Relaxed point defects in NaLa2OsO6 (P21/c)

Each is one defect in a periodic cell, named by the atoms that it adds and removes. Nearby atoms may have rearranged, and its site needn't be the most stable one. Unless it was free, the lattice is the bulk crystal's, which may come from another functional.

One O vacancy (La16Na8O47Os8), relaxed in r2SCAN:
79
Lattice="-11.2384 0 0.0008 -5.5378 -5.9511 8.0525 -11.0756 0 16.1049" pbc="T T T"
La -2.703 -0.38 2.045
La -8.328 -0.386 2.075
O -12.155 -1.64 3.521
O -6.542 -1.65 3.557
Na -8.4 -2.957 4.062
Os -5.583 0 4.058
O -9.579 -1.022 4.411
O -3.966 -1.046 4.463
O -6.165 -0.26 5.916
O -11.794 -0.24 5.897
La -11.189 -2.637 6.042
O -13.307 -3.317 6.053
La -5.448 -2.593 6.113
O -7.76 -3.229 6.213
O -9.312 -1.306 7.595
O -9.984 -4.016 7.675
O -14.931 -1.298 7.68
O -15.627 -3.971 7.807
Na -16.778 -5.949 8.066
Na -11.175 -5.935 8.077
Os -8.372 -2.966 8.056
Na -11.166 -0.009 8.069
Os -14.045 -2.934 8.31
O -6.744 -1.922 8.45
O -7.402 -4.626 8.573
O -12.43 -1.883 8.613
O -13.039 -4.575 8.69
O -8.914 -2.727 9.936
La -16.943 -3.382 10.034
La -11.209 -3.348 10.1
La -8.258 -0.376 10.085
La -13.834 -0.296 10.098
O -16.164 -5.681 10.229
O -10.533 -5.705 10.249
O -17.692 -1.668 11.579
O -12.087 -1.652 11.622
O -18.359 -4.886 11.685
O -12.737 -4.897 11.723
Os -16.741 -5.94 12.087
Na -19.554 -2.96 12.115
Na -13.918 -2.974 12.083
Os -16.733 -0.01 12.063
O -15.104 -1.064 12.42
O -9.505 -1.028 12.492
O -15.775 -4.273 12.557
O -10.164 -4.289 12.605
O -17.294 -0.255 13.936
O -11.718 -0.234 13.963
La -19.63 -5.575 14.12
La -14.008 -5.574 14.09
La -16.633 -2.598 14.112
La -11.004 -2.574 14.131
O -13.305 -3.226 14.249
O -18.924 -3.232 14.266
O -20.462 -1.304 15.636
O -14.854 -1.316 15.601
O -21.126 -4.014 15.732
O -15.509 -4.025 15.709
Na -11.095 -5.94 16.123
Os -19.512 -2.953 16.122
Os -13.895 -2.971 16.103
O -17.896 -1.906 16.518
O -12.277 -1.924 16.502
O -18.541 -4.613 16.624
O -12.941 -4.626 16.604
O -20.091 -2.733 17.988
O -14.484 -2.715 17.963
La -22.395 -3.359 18.102
La -16.777 -3.336 18.12
O -21.685 -5.71 18.26
O -16.089 -5.684 18.294
O -23.879 -4.918 19.696
O -18.273 -4.877 19.761
Na -13.859 -2.975 20.104
Os -16.659 -5.939 20.16
O -21.312 -4.305 20.61
O -15.709 -4.284 20.661
La -19.56 -5.565 22.124
La -25.124 -5.489 22.142
